Relaxed structures from a DFT study of a Si vacancy near the interface of pseudomorphic Si0.75Ge0.25 on Si(001)

They can include metastable forms and reference structures, such as a clean host or a free molecule. Learned potentials proposed many of the starting structures, and made any amorphous part.

A periodic cell (Ge60Si419), relaxed in HSE06:
479
Lattice="12.174 12.174 0 -12.174 12.174 0 0 0 32.9198" pbc="T T T"
Si -0.611 1.857 0.687
Ge -1.833 5.474 0.715
Si 1.827 6.683 0.706
Si -6.705 7.925 0.708
Si 5.468 7.927 0.703
Ge -3.057 9.136 0.713
Ge 9.122 9.136 0.71
Ge 0.629 10.308 0.687
Si -7.904 11.561 0.714
Si 4.27 11.567 0.713
Si -4.258 12.769 0.685
Si 7.914 12.776 0.685
Si -0.608 14.027 0.689
Si -9.138 15.203 0.707
Si 3.042 15.203 0.709
Si -5.494 16.46 0.686
Si 6.68 16.462 0.691
Ge -1.827 17.648 0.712
Si 1.833 18.856 0.708
Ge 0.631 22.478 0.685
Si 6.107 6.11 2.049
Ge 0.013 0.025 2.077
Si -1.21 3.63 2.106
Si 2.4 4.846 2.056
Si -6.067 6.109 2.058
Si -2.429 7.31 2.12
Si 1.227 8.478 2.105
Si -7.317 9.736 2.09
Si 4.855 9.741 2.083
Si -3.703 10.978 2.092
Si 8.472 10.982 2.083
Ge 0.014 12.199 2.087
Si -8.516 13.385 2.075
Si 3.661 13.389 2.083
Ge -4.862 14.615 2.079
Ge 7.31 14.619 2.087
Si -1.199 15.804 2.102
Si 2.413 17.021 2.058
Si -2.417 19.485 2.116
Si 1.237 20.652 2.107
Ge 4.245 5.495 3.429
Si -4.264 6.709 3.445
Ge 4.251 17.67 3.446
Si -4.259 18.885 3.428
Si -3.012 3.027 3.487
Si 0.597 4.271 3.458
Si -0.599 7.896 3.473
Si -9.132 9.135 3.473
Si 3.035 9.139 3.46
Si -5.504 10.349 3.466
Si 6.669 10.357 3.455
Ge -1.864 11.565 3.502
Ge 10.309 11.576 3.491
Si -10.311 12.777 3.461
Si 1.864 12.785 3.47
Si -6.705 13.964 3.455
Si 5.469 13.972 3.468
Si -3.004 15.198 3.472
Si 0.612 16.445 3.455
Si -0.585 20.07 3.475
Si -0.009 6.077 4.847
Si 3.604 7.321 4.827
Si -4.876 8.515 4.8
Si 7.3 8.52 4.775
Si -1.196 9.705 4.838
Si -9.704 10.976 4.829
Si 2.463 10.974 4.826
Si -6.087 12.174 4.839
Si 6.09 12.176 4.841
Ge -3.634 17.05 4.841
Si 0.021 18.248 4.845
Si -1.187 21.894 4.819
Ge 1.197 2.421 4.861
Ge -3.645 4.876 4.866
Si -2.448 13.417 4.898
Si 9.717 13.414 4.905
Ge 1.21 14.608 4.877
Ge -7.31 15.794 4.865
Ge 4.867 15.799 4.891
Si 3.615 19.494 4.851
Si 1.807 6.687 6.204
Ge -6.691 7.885 6.222
Ge 5.48 7.884 6.182
Ge -3.034 9.076 6.217
Ge 0.624 10.366 6.239
Si -7.912 11.622 6.208
Si 4.259 11.621 6.197
Si -4.285 12.81 6.218
Si 7.885 12.805 6.237
Si -5.466 16.423 6.241
Si -1.771 17.629 6.23
Si 1.825 18.855 6.234
Ge -3.028 21.265 6.18
Ge 0.624 22.548 6.234
Si -0.644 1.819 6.285
Si 3.018 3.035 6.266
Si -1.791 5.463 6.263
Si -0.639 13.998 6.285
Si 3.025 15.223 6.302
Si 6.705 16.421 6.283
Si -1.218 3.648 7.65
Si 2.394 4.867 7.574
Si -2.442 7.244 7.638
Si 1.217 8.487 7.593
Ge -7.29 9.795 7.613
Ge 4.885 9.785 7.582
Ge -3.632 10.98 7.622
Ge 8.543 10.96 7.626
Si -8.522 13.408 7.626
Si 3.656 13.394 7.63
Si -4.872 14.613 7.602
Si 7.302 14.603 7.637
Si -1.218 15.829 7.645
Si 2.42 17.052 7.643
Si -6.094 18.223 7.592
Si 6.08 18.224 7.646
Si -2.416 19.428 7.566
Si 1.212 20.673 7.59
Si -0.001 0.028 7.669
Si 0.001 12.201 7.663
Si 4.223 5.429 8.905
Si -4.231 18.829 8.888
Si 0.615 4.27 9.004
Si -4.266 6.652 8.993
Ge -0.605 7.917 9.027
Ge 3.032 9.13 9.002
Si 6.702 10.328 9.003
Si -5.461 10.375 9.018
Si -1.806 11.588 9.043
Si 10.373 11.562 9.05
Si -10.336 12.817 9.013
Si 1.844 12.79 9.009
Si -6.691 14.048 8.972
Si 5.476 14.008 8.997
Si -3.066 15.211 8.986
Si 9.126 15.201 9.01
Si 0.601 16.437 9.024
Si 4.258 17.609 9.008
Ge -0.62 20.085 9.005
Ge 3.006 21.32 9.012
Ge 7.313 8.439 10.342
Si -7.307 15.868 10.337
Si -3.722 17.05 10.303
Si 1.278 2.481 10.382
Si -3.676 4.845 10.369
Si 0.062 6.075 10.408
Ge 3.703 7.221 10.377
Ge -4.864 8.516 10.389
Si -1.221 9.774 10.425
Si -9.809 10.985 10.389
Si 2.397 10.959 10.387
Ge -6.066 12.233 10.386
Ge 6.127 12.169 10.39
Si -2.463 13.413 10.376
Si 9.741 13.387 10.384
Si 1.254 14.615 10.37
Si 4.872 15.802 10.395
Si -0.009 18.247 10.407
Ge 3.644 19.437 10.424
Si -1.245 21.907 10.436
Ge -1.838 5.536 11.746
Si 5.673 7.364 11.738
Si -5.63 16.864 11.67
Ge -1.925 17.69 11.741
Ge -0.565 1.812 11.755
Si 3.091 3.106 11.769
Si 1.874 6.666 11.806
Si -6.686 7.876 11.805
Si 9.09 9.113 11.791
Si -3.058 9.227 11.79
Si 0.617 10.336 11.78
Ge 4.284 11.403 11.783
Ge -7.963 11.596 11.771
Si 7.961 12.789 11.799
Si -4.284 12.973 11.801
Ge -0.595 13.977 11.755
Si 3.065 15.163 11.769
Si 6.697 16.426 11.762
Si 1.789 18.818 11.805
Si 0.589 22.498 11.78
Si -2.481 7.381 13.142
Si 1.268 8.515 13.127
Ge 4.99 9.394 13.143
Si -3.691 11.075 13.145
Si 3.657 13.314 13.143
Si 7.361 14.631 13.131
Si -4.952 14.92 13.083
Si 1.146 20.653 13.136
Ge -1.119 3.707 13.19
Si 2.719 4.961 13.194
Ge -7.334 9.713 13.189
Si 8.52 10.944 13.158
Si 0.01 12.133 13.165
Si -8.557 13.447 13.15
Ge -1.247 15.846 13.178
Si 2.45 16.996 13.15
Si 6.095 18.235 13.162
Si -2.758 19.42 13.183
Si 0.01 24.306 13.168
Si -3.022 3.095 14.534
Si 0.809 4.318 14.519
Si -4.267 6.715 14.525
Ge -0.607 7.956 14.507
Si 3.066 9.058 14.55
Si 6.729 10.292 14.548
Si -5.466 10.382 14.545
Si 10.347 11.546 14.514
Si -1.839 11.577 14.512
Si 1.843 12.728 14.515
Si -10.342 12.757 14.514
Ge 5.501 13.988 14.523
Ge -6.694 14.075 14.52
Si -3.134 15.301 14.531
Si 0.634 16.423 14.519
Si 4.259 17.642 14.524
Ge -0.782 20.062 14.503
Si 4.674 5.633 14.605
Si -4.694 18.756 14.602
Si 2.958 21.261 14.551
Ge 1.254 2.436 15.916
Si -3.649 4.898 15.9
Ge 0.048 6.083 15.927
Si -4.865 8.541 15.893
Si -1.233 9.785 15.913
Si -9.754 10.943 15.895
Si 2.46 10.919 15.883
Si 6.082 12.116 15.904
Si -6.093 12.19 15.905
Ge -2.488 13.424 15.889
Ge 9.726 13.396 15.903
Ge 1.231 14.581 15.908
Si 4.875 15.844 15.913
Si -3.721 17.073 15.946
Ge -0.011 18.238 15.926
Si 3.643 19.463 15.899
Si -1.256 21.929 15.922
Si 3.701 7.296 15.961
Si 7.281 8.499 15.957
Si -7.265 15.896 15.963
Si -0.608 1.837 17.304
Si -1.833 5.467 17.284
Si 1.878 6.697 17.326
Si -6.698 7.925 17.25
Si 5.472 7.957 17.35
Si -3.044 9.133 17.27
Si 0.618 10.355 17.257
Si -7.925 11.57 17.254
Si 4.254 11.554 17.275
Si -4.301 12.773 17.306
Si 7.878 12.755 17.286
Si -0.632 14.009 17.296
Si 3.074 15.228 17.293
Si -9.089 15.251 17.31
Si 6.703 16.447 17.265
Si -1.874 17.65 17.302
Si 1.846 18.878 17.298
Si -3.051 21.288 17.297
Si 0.594 22.525 17.265
Si -5.468 16.418 17.361
Si -6.087 6.099 18.624
Si -2.428 7.307 18.632
Si 1.228 8.539 18.642
Si -7.307 9.747 18.622
Si -3.659 10.947 18.645
Si -0.002 12.174 18.632
Si 12.172 12.173 18.642
Si -8.507 13.395 18.638
Si 3.659 13.39 18.638
Si 7.294 14.607 18.627
Si 1.218 20.708 18.638
Si -1.224 3.654 18.656
Si 2.444 4.871 18.684
Si 6.086 6.1 18.677
Si 4.857 9.77 18.691
Si 8.508 10.946 18.652
Si -4.869 14.588 18.692
Si -1.239 15.827 18.655
Si 2.436 17.045 18.65
Si -2.435 19.479 18.666
Si 0.603 4.263 20.018
Si 4.266 5.484 20.039
Si -4.261 6.7 19.992
Si -0.603 7.915 19.996
Si -9.128 9.142 19.995
Si 3.031 9.148 20.03
Si -5.486 10.343 20.001
Si 6.694 10.359 20.032
Si -1.825 11.559 19.999
Si 10.344 11.563 20.002
Si -10.344 12.788 19.995
Si 1.823 12.79 19.996
Si -6.702 13.988 20.032
Si 5.479 14.003 20.004
Si -3.041 15.206 20.034
Si 9.119 15.21 20.001
Si 0.601 16.441 20.002
Si 4.267 17.661 20
Si -4.26 18.877 20.03
Si -0.601 20.091 20.009
Si 1.215 2.432 21.367
Si -3.659 4.87 21.355
Si -0.002 6.094 21.369
Si 3.646 7.315 21.383
Si -4.873 8.519 21.361
Si 7.302 8.528 21.386
Si -1.218 9.737 21.363
Si -9.736 10.964 21.362
Si 2.425 10.974 21.378
Si -6.088 12.161 21.378
Si 6.089 12.188 21.38
Si -2.428 13.378 21.377
Si 9.735 13.389 21.365
Si 1.213 14.613 21.36
Si -7.305 15.823 21.384
Si 4.869 15.832 21.361
Si -3.652 17.043 21.38
Si 0.003 18.264 21.369
Si 3.653 19.487 21.358
Si -1.218 21.916 21.367
Si -0.612 1.825 22.725
Si 3.037 3.044 22.733
Si -1.832 5.479 22.72
Si 1.82 6.7 22.735
Si -6.697 7.914 22.724
Si 5.474 7.918 22.74
Si -3.046 9.129 22.723
Si 9.133 9.135 22.735
Si 0.601 10.354 22.732
Si -7.916 11.563 22.733
Si 4.258 11.576 22.732
Si -4.259 12.774 22.732
Si 7.916 12.787 22.736
Si -0.605 13.998 22.732
Si 3.041 15.224 22.72
Si -5.477 16.432 22.74
Si 6.695 16.437 22.724
Si -1.823 17.654 22.732
Si 1.83 18.875 22.724
Si 0.61 22.527 22.723
Si -0.002 0.002 24.087
Si -1.22 3.654 24.083
Si 2.43 4.871 24.091
Si -6.089 6.088 24.084
Si 6.085 6.088 24.094
Si -2.438 7.303 24.084
Si 1.212 8.528 24.092
Si -7.306 9.736 24.089
Si 4.867 9.748 24.092
Si -3.652 10.951 24.092
Si 8.523 10.96 24.095
Si -0.002 12.176 24.096
Si -8.524 13.391 24.09
Si 3.649 13.401 24.088
Si -4.867 14.603 24.092
Si 7.306 14.614 24.089
Si -1.216 15.826 24.09
Si 2.435 17.047 24.084
Si -2.433 19.479 24.091
Si 1.217 20.7 24.084
Si -3.043 3.046 25.449
Si 0.604 4.263 25.449
Si 4.258 5.478 25.45
Si -4.262 6.695 25.446
Si -0.614 7.914 25.448
Si -9.132 9.131 25.447
Si 3.041 9.136 25.449
Si -5.481 10.345 25.449
Si -10.351 12.785 25.449
Si -6.697 13.998 25.448
Si 5.478 14.004 25.446
Si 0.61 16.438 25.448
Si 4.26 17.652 25.445
Si -0.607 20.089 25.449
Si 6.694 10.35 25.451
Si -1.829 11.567 25.455
Si 10.349 11.568 25.453
Si 1.826 12.788 25.451
Si -3.042 15.215 25.45
Si -4.26 18.869 25.451
Si 1.216 2.439 26.809
Si -3.655 4.869 26.808
Si -0.004 6.089 26.81
Si 3.65 7.307 26.805
Si -4.869 8.519 26.807
Si 7.305 8.522 26.808
Si -1.219 9.74 26.811
Si -9.74 10.959 26.806
Si 2.435 10.962 26.809
Si -6.09 12.172 26.808
Si 6.084 12.177 26.808
Si -2.436 13.392 26.816
Si 9.74 13.395 26.812
Si 1.218 14.614 26.811
Si -7.306 15.825 26.807
Si 4.869 15.828 26.806
Si -3.655 17.04 26.81
Si -0.001 18.262 26.81
Si 3.65 19.478 26.803
Si -1.217 21.914 26.81
Si -0.608 1.831 28.173
Si 3.044 3.046 28.168
Si -1.831 5.476 28.169
Si 1.825 6.7 28.166
Si -6.697 7.909 28.162
Si 5.478 7.91 28.163
Si -3.046 9.132 28.17
Si 9.13 9.133 28.17
Si 0.61 10.35 28.168
Si -7.917 11.566 28.17
Si 4.26 11.568 28.171
Si -4.267 12.782 28.17
Si 7.91 12.784 28.168
Si -0.607 14.004 28.173
Si 3.046 15.22 28.169
Si -5.483 16.431 28.17
Si 6.692 16.433 28.169
Si -1.829 17.648 28.168
Si 1.828 18.871 28.167
Si 0.611 22.523 28.168
Si -1.219 3.655 29.537
Si 2.436 4.875 29.525
Si 6.078 6.084 29.526
Si -2.442 7.302 29.525
Si 1.22 8.526 29.528
Si -7.303 9.734 29.519
Si 4.873 9.736 29.521
Si -3.655 10.959 29.531
Si 8.52 10.961 29.53
Si -12.169 12.176 29.526
Si 0.005 12.176 29.527
Si -8.522 13.395 29.531
Si 3.653 13.396 29.532
Si -4.877 14.605 29.533
Si 7.299 14.607 29.531
Si -1.217 15.827 29.538
Si 2.438 17.047 29.527
Si 6.078 18.258 29.526
Si -2.441 19.474 29.523
Si 1.222 20.698 29.527
Si 0.615 4.266 30.889
Si 4.255 5.48 30.896
Si -4.274 6.697 30.883
Si -0.612 7.908 30.876
Si -9.119 9.123 30.886
Si 3.054 9.125 30.887
Si -5.485 10.348 30.886
Si 6.691 10.35 30.886
Si -1.823 11.573 30.883
Si 10.351 11.574 30.883
Si -10.346 12.783 30.892
Si 1.829 12.784 30.891
Si -6.701 14 30.901
Si 5.475 14.002 30.9
Si -3.05 15.212 30.891
Si 9.123 15.215 30.89
Si 0.618 16.438 30.89
Si 4.257 17.653 30.898
Si -4.272 18.87 30.881
Si -0.61 20.08 30.874
Si 1.219 2.439 32.249
Si -3.682 4.867 32.236
Si 0.017 6.098 32.243
Si -4.903 8.515 32.24
Si 7.274 8.515 32.239
Si -1.223 9.735 32.218
Si -9.698 10.959 32.236
Si 2.475 10.961 32.237
Si -3.679 17.04 32.235
Si 0.023 18.271 32.243
Si -1.22 21.908 32.214
Si 3.648 7.304 32.265
Si -6.088 12.169 32.257
Si 6.086 12.172 32.256
Si -2.431 13.391 32.257
Si 9.742 13.393 32.255
Si 1.223 14.611 32.253
Si -7.319 15.827 32.261
Si 4.859 15.827 32.263
Si 3.651 19.477 32.265

A periodic cell (Ge60Si419, charge -1, net moment 1 μB), relaxed in HSE06:
479
Lattice="12.174 12.174 0 -12.174 12.174 0 0 0 32.9198" pbc="T T T"
Si -0.61 1.856 0.692
Ge -1.831 5.474 0.716
Si 1.829 6.682 0.709
Si -6.705 7.924 0.708
Si 5.469 7.926 0.706
Ge -3.054 9.134 0.714
Ge 9.122 9.136 0.714
Ge 0.631 10.307 0.689
Si -7.904 11.562 0.716
Si 4.271 11.566 0.714
Si -4.259 12.77 0.686
Si 7.915 12.775 0.688
Si -0.61 14.028 0.69
Si -9.137 15.203 0.711
Si 3.04 15.204 0.71
Si -5.494 16.461 0.689
Si 6.68 16.463 0.691
Ge -1.829 17.649 0.715
Si 1.831 18.856 0.708
Ge 0.631 22.48 0.69
Ge 0.013 0.025 2.086
Si -1.205 3.632 2.109
Si 2.404 4.847 2.061
Si -6.067 6.109 2.059
Si 6.107 6.109 2.054
Si -2.424 7.309 2.123
Si 1.231 8.477 2.109
Si -7.317 9.735 2.091
Si 4.857 9.74 2.087
Si -3.703 10.977 2.09
Si 8.471 10.982 2.089
Ge 0.014 12.199 2.087
Si -8.515 13.386 2.08
Si 3.662 13.389 2.081
Ge -4.863 14.615 2.082
Ge 7.311 14.62 2.087
Si -1.202 15.805 2.105
Si 2.409 17.022 2.061
Si -2.42 19.485 2.122
Si 1.233 20.65 2.11
Ge 4.248 5.495 3.438
Si -4.262 6.709 3.444
Ge 4.249 17.67 3.445
Si -4.261 18.885 3.436
Si -3.008 3.03 3.486
Si 0.602 4.272 3.465
Si -0.593 7.893 3.479
Si -9.134 9.133 3.472
Si 3.039 9.137 3.466
Si -5.503 10.347 3.466
Si 6.67 10.356 3.461
Ge -1.865 11.565 3.501
Ge 10.307 11.572 3.5
Si -10.31 12.78 3.469
Si 1.866 12.785 3.468
Si -6.705 13.966 3.461
Si 5.469 13.973 3.467
Si -3.007 15.2 3.477
Si 0.607 16.448 3.46
Si -0.589 20.069 3.481
Si 3.61 7.321 4.838
Si -4.874 8.514 4.8
Si 7.297 8.519 4.787
Si -1.195 9.706 4.836
Si -9.708 10.971 4.829
Si 2.466 10.976 4.825
Si -6.087 12.171 4.84
Si 6.09 12.18 4.842
Si -1.195 21.888 4.832
Ge 1.206 2.427 4.875
Ge -3.64 4.879 4.866
Si 0.003 6.077 4.859
Si -2.451 13.416 4.896
Si 9.721 13.419 4.906
Ge 1.211 14.607 4.874
Ge -7.306 15.794 4.876
Ge 4.867 15.8 4.89
Ge -3.639 17.05 4.851
Si 0.01 18.249 4.856
Si 3.611 19.492 4.851
Si 1.821 6.683 6.223
Ge -6.692 7.883 6.218
Ge 5.481 7.884 6.201
Ge -3.031 9.073 6.217
Ge 0.626 10.365 6.235
Si -7.915 11.615 6.204
Si 4.259 11.623 6.198
Si -4.286 12.808 6.219
Si 7.887 12.812 6.233
Si -1.783 17.633 6.248
Si 1.821 18.856 6.236
Ge -3.035 21.257 6.201
Ge 0.621 22.547 6.238
Si -0.641 1.821 6.289
Si 3.027 3.042 6.286
Si -1.785 5.463 6.265
Si -0.639 13.998 6.278
Si 3.024 15.226 6.301
Si -5.466 16.423 6.259
Si 6.708 16.425 6.279
Si 2.427 4.876 7.612
Si -2.437 7.243 7.64
Si 1.225 8.495 7.595
Ge -7.293 9.789 7.61
Ge 4.882 9.794 7.59
Ge -3.631 10.975 7.621
Ge 8.538 10.971 7.626
Si -8.517 13.396 7.625
Si 3.656 13.399 7.628
Si -4.87 14.604 7.609
Si 7.306 14.61 7.633
Si -1.221 15.821 7.643
Si 2.417 17.053 7.644
Si -6.093 18.223 7.617
Si 6.081 18.224 7.644
Si -2.448 19.419 7.604
Si 1.203 20.671 7.595
Si 0 0.028 7.673
Si -1.209 3.65 7.655
Si 0.001 12.202 7.654
Si 0.627 4.27 9.011
Si 4.254 5.437 8.97
Si -4.262 6.647 8.991
Ge -0.595 7.912 9.027
Ge 3.032 9.133 9.012
Si 6.703 10.341 9.005
Si -5.462 10.362 9.014
Si -1.798 11.579 9.038
Si -10.333 12.815 9.014
Si 1.837 12.8 9.003
Si -6.694 14.034 8.973
Si 5.478 14.021 8.992
Si -3.061 15.204 8.99
Si 9.13 15.201 9.009
Si 0.594 16.442 9.022
Si 4.256 17.616 9.005
Si -4.259 18.819 8.952
Ge -0.631 20.085 9.011
Ge 3.001 21.32 9.012
Si 10.37 11.563 9.051
Si -3.753 17 10.337
Si 1.29 2.48 10.387
Si -3.669 4.843 10.369
Si 0.078 6.076 10.414
Ge 3.744 7.267 10.417
Ge -4.862 8.506 10.388
Ge 7.262 8.465 10.37
Si -1.214 9.766 10.424
Si -9.81 10.984 10.391
Si 2.392 10.978 10.381
Ge -6.059 12.215 10.382
Ge 6.12 12.188 10.386
Si -2.458 13.395 10.372
Si 9.743 13.389 10.386
Si 1.249 14.624 10.369
Si -7.257 15.839 10.366
Si 4.871 15.813 10.393
Si -0.023 18.247 10.411
Ge 3.638 19.439 10.425
Si -1.255 21.908 10.441
Ge -1.824 5.522 11.744
Ge -1.943 17.679 11.736
Ge -0.558 1.809 11.753
Si 1.895 6.678 11.804
Si -6.687 7.873 11.804
Si 9.071 9.118 11.787
Si -3.043 9.187 11.787
Si 0.622 10.339 11.779
Ge 4.252 11.499 11.783
Ge -7.961 11.591 11.77
Si 7.959 12.794 11.797
Si -4.253 12.881 11.803
Ge -0.597 13.976 11.754
Si 3.051 15.205 11.767
Si -9.063 15.275 11.765
Si 6.699 16.43 11.76
Si -5.589 16.718 11.776
Si 1.776 18.832 11.803
Si 0.583 22.501 11.778
Si 5.641 7.515 11.871
Si -2.469 7.356 13.143
Si 1.277 8.521 13.13
Ge 4.946 9.536 13.122
Si -3.673 11.013 13.146
Si 3.638 13.377 13.143
Si 7.366 14.636 13.131
Si -4.91 14.789 13.06
Si 1.126 20.657 13.137
Ge -1.099 3.702 13.19
Si 2.76 4.97 13.182
Ge -7.339 9.707 13.188
Si 8.512 10.949 13.16
Si 0.01 12.134 13.165
Si -8.551 13.442 13.153
Ge -1.254 15.843 13.179
Si 2.438 17.022 13.152
Si 6.095 18.235 13.162
Si -2.801 19.409 13.167
Si 0.01 24.306 13.168
Si -3.011 3.097 14.53
Si 0.84 4.324 14.507
Si -4.263 6.709 14.524
Ge -0.599 7.954 14.505
Si 3.07 9.09 14.549
Si 6.709 10.322 14.547
Si -5.466 10.366 14.546
Si 10.343 11.548 14.511
Si -1.834 11.564 14.514
Si 1.839 12.741 14.516
Si -10.339 12.755 14.511
Ge 5.5 14.004 14.523
Ge -6.677 14.051 14.517
Si -3.138 15.273 14.527
Si 0.626 16.428 14.518
Si 4.256 17.649 14.523
Ge -0.815 20.055 14.488
Si 2.948 21.259 14.547
Si 4.748 5.649 14.569
Si -4.782 18.733 14.551
Ge 1.262 2.438 15.908
Si -3.644 4.895 15.9
Ge 0.061 6.08 15.92
Si 3.723 7.301 15.928
Si -4.865 8.531 15.895
Si 7.259 8.492 15.921
Si -1.227 9.778 15.916
Si -9.757 10.941 15.894
Si 2.451 10.93 15.889
Si 6.084 12.136 15.911
Si -6.094 12.175 15.908
Ge -2.481 13.414 15.892
Ge 9.728 13.398 15.902
Ge 1.225 14.588 15.91
Si -7.252 15.898 15.937
Si 4.874 15.854 15.915
Si -3.745 17.074 15.91
Ge -0.025 18.242 15.919
Si 3.638 19.466 15.899
Si -1.265 21.926 15.914
Si -0.602 1.84 17.297
Si -1.823 5.467 17.278
Si 1.9 6.703 17.303
Si -6.7 7.922 17.251
Si 5.47 7.964 17.34
Si -3.043 9.13 17.27
Si 9.101 9.11 17.271
Si 0.617 10.36 17.263
Si -7.927 11.561 17.254
Si 4.253 11.563 17.274
Si -4.3 12.765 17.305
Si 7.879 12.766 17.29
Si -0.633 14.006 17.3
Si 3.072 15.232 17.293
Si -9.073 15.252 17.291
Si 6.705 16.45 17.265
Si -1.897 17.644 17.278
Si 1.836 18.877 17.292
Si 0.586 22.521 17.257
Si -5.467 16.413 17.351
Si -6.088 6.099 18.625
Si -2.424 7.304 18.629
Si 1.238 8.536 18.633
Si -7.309 9.742 18.624
Si -3.659 10.944 18.646
Si 8.504 10.942 18.64
Si -0.003 12.175 18.639
Si 12.172 12.173 18.634
Si -8.504 13.395 18.629
Si 3.658 13.394 18.639
Si 7.296 14.614 18.631
Si -1.25 15.831 18.645
Si 2.431 17.048 18.647
Si -2.446 19.478 18.646
Si 1.213 20.708 18.634
Si -1.22 3.655 18.652
Si 2.453 4.873 18.666
Si 6.086 6.1 18.662
Si 4.856 9.774 18.686
Si -4.87 14.585 18.687
Si 0.611 4.266 20.006
Si 4.27 5.485 20.029
Si -4.258 6.7 19.99
Si -0.596 7.914 19.989
Si -9.133 9.139 19.994
Si 3.033 9.149 20.027
Si -5.487 10.34 20.001
Si 6.693 10.362 20.027
Si -1.827 11.558 20.001
Si 10.34 11.561 19.991
Si -10.343 12.788 19.986
Si 1.823 12.792 19.998
Si -6.701 13.986 20.027
Si 5.478 14.006 20.004
Si -3.044 15.205 20.03
Si 9.123 15.214 20
Si 0.593 16.442 19.994
Si 4.263 17.661 19.998
Si -4.264 18.877 20.02
Si -0.611 20.088 19.996
Si 1.217 2.433 21.358
Si -3.657 4.872 21.355
Si 0.002 6.092 21.362
Si 3.648 7.314 21.377
Si -4.871 8.518 21.361
Si 7.301 8.528 21.378
Si -1.214 9.734 21.359
Si -9.737 10.965 21.356
Si 2.426 10.974 21.377
Si -6.088 12.161 21.375
Si 6.09 12.189 21.377
Si -2.43 13.379 21.377
Si 9.735 13.387 21.358
Si 1.209 14.616 21.357
Si -7.304 15.823 21.377
Si 4.867 15.834 21.36
Si -3.655 17.044 21.374
Si -0.003 18.266 21.361
Si 3.65 19.486 21.357
Si -1.221 21.914 21.358
Si -0.611 1.825 22.717
Si 3.038 3.043 22.728
Si -1.828 5.48 22.717
Si 1.823 6.7 22.731
Si -6.698 7.913 22.722
Si 5.475 7.918 22.736
Si -3.043 9.128 22.721
Si 9.132 9.135 22.73
Si 0.602 10.354 22.731
Si -7.917 11.562 22.73
Si 4.259 11.576 22.73
Si -4.26 12.774 22.731
Si 7.916 12.788 22.733
Si -0.606 13.999 22.73
Si 3.038 15.225 22.718
Si -5.478 16.432 22.735
Si 6.695 16.438 22.722
Si -1.826 17.654 22.727
Si 1.825 18.874 22.72
Si 0.608 22.526 22.716
Si -0.002 0.002 24.082
Si -1.219 3.653 24.079
Si 2.431 4.87 24.087
Si -6.089 6.088 24.084
Si 6.085 6.088 24.091
Si -2.436 7.303 24.082
Si 1.214 8.527 24.09
Si -7.306 9.736 24.086
Si 4.867 9.747 24.09
Si -3.651 10.951 24.09
Si 8.523 10.96 24.091
Si -0.003 12.176 24.095
Si -8.525 13.391 24.087
Si 3.648 13.401 24.085
Si -4.868 14.603 24.09
Si 7.306 14.615 24.087
Si -1.218 15.827 24.087
Si 2.432 17.048 24.082
Si -2.435 19.48 24.087
Si 1.215 20.7 24.08
Si -3.042 3.046 25.446
Si 0.605 4.262 25.446
Si 4.258 5.478 25.447
Si -4.261 6.694 25.444
Si -0.613 7.914 25.447
Si -9.133 9.131 25.444
Si 3.041 9.135 25.448
Si -5.48 10.345 25.447
Si 6.695 10.35 25.449
Si 10.349 11.569 25.45
Si -10.351 12.785 25.446
Si 1.826 12.787 25.45
Si -6.697 13.998 25.447
Si 5.477 14.004 25.444
Si -3.043 15.215 25.449
Si 0.608 16.438 25.446
Si 4.259 17.653 25.443
Si -4.26 18.869 25.448
Si -0.608 20.09 25.446
Si -1.829 11.567 25.453
Si 1.216 2.438 26.807
Si -3.654 4.868 26.807
Si -0.004 6.088 26.808
Si 3.65 7.306 26.803
Si -4.869 8.519 26.806
Si 7.306 8.522 26.807
Si -1.218 9.739 26.81
Si -9.74 10.959 26.804
Si 2.435 10.961 26.808
Si -6.09 12.172 26.807
Si 6.084 12.177 26.806
Si -2.436 13.393 26.815
Si 9.74 13.395 26.81
Si 1.217 14.614 26.809
Si -7.306 15.825 26.805
Si 4.869 15.828 26.804
Si -3.655 17.04 26.808
Si -0.002 18.263 26.808
Si 3.649 19.478 26.802
Si -1.217 21.915 26.808
Si -0.608 1.831 28.172
Si 3.044 3.045 28.167
Si -1.83 5.476 28.169
Si 1.826 6.699 28.166
Si -6.697 7.909 28.161
Si 5.478 7.91 28.162
Si -3.045 9.132 28.17
Si 9.13 9.133 28.169
Si 0.611 10.35 28.167
Si -7.917 11.566 28.169
Si 4.26 11.568 28.171
Si -4.267 12.782 28.169
Si 7.91 12.784 28.167
Si -0.607 14.004 28.172
Si 3.046 15.22 28.168
Si -5.483 16.431 28.169
Si 6.692 16.432 28.168
Si -1.829 17.649 28.167
Si 1.827 18.872 28.166
Si 0.611 22.523 28.167
Si -1.218 3.654 29.537
Si 2.436 4.873 29.526
Si 6.078 6.084 29.526
Si -2.441 7.301 29.525
Si 1.221 8.525 29.528
Si -7.302 9.734 29.519
Si 4.873 9.735 29.521
Si -3.655 10.959 29.531
Si 8.521 10.961 29.529
Si -12.169 12.176 29.527
Si 0.005 12.176 29.527
Si -8.522 13.394 29.531
Si 3.653 13.396 29.532
Si -4.877 14.605 29.533
Si 7.299 14.607 29.531
Si -1.218 15.828 29.537
Si 2.437 17.047 29.527
Si 6.078 18.258 29.526
Si -2.441 19.475 29.523
Si 1.222 20.698 29.527
Si 0.616 4.265 30.89
Si 4.255 5.479 30.897
Si -4.273 6.696 30.882
Si -0.611 7.908 30.876
Si -9.119 9.124 30.887
Si 3.055 9.124 30.887
Si -5.485 10.348 30.887
Si 6.692 10.35 30.887
Si -1.823 11.573 30.884
Si 10.351 11.574 30.884
Si -10.346 12.783 30.893
Si 1.829 12.783 30.892
Si -6.701 14 30.902
Si 5.475 14.002 30.901
Si -3.051 15.213 30.891
Si 9.124 15.214 30.891
Si 0.617 16.438 30.89
Si 4.256 17.653 30.897
Si -4.272 18.87 30.882
Si -0.61 20.081 30.875
Si -3.68 4.867 32.237
Si 0.019 6.097 32.245
Si -4.901 8.514 32.241
Si 7.275 8.515 32.241
Si -1.221 9.735 32.218
Si -9.698 10.959 32.238
Si 2.476 10.96 32.238
Si -3.68 17.04 32.237
Si 0.021 18.271 32.244
Si -1.22 21.909 32.217
Si 1.22 2.438 32.253
Si 3.649 7.303 32.266
Si -6.088 12.169 32.258
Si 6.088 12.172 32.257
Si -2.432 13.391 32.258
Si 9.743 13.393 32.258
Si 1.221 14.611 32.253
Si -7.319 15.827 32.263
Si 4.858 15.827 32.263
Si 3.65 19.477 32.266
